Relaxed crystal structures

MgTiN2 (R-3m), relaxed in SCAN:
{"group": "R-3m", "cell": {"a": 3.004, "c": 14.898}, "sites": [["Mg", "3a", 0, 0, 0], ["Ti", "3b", 0, 0, 0.5], ["N", "6c", 0, 0, 0.2433]]}
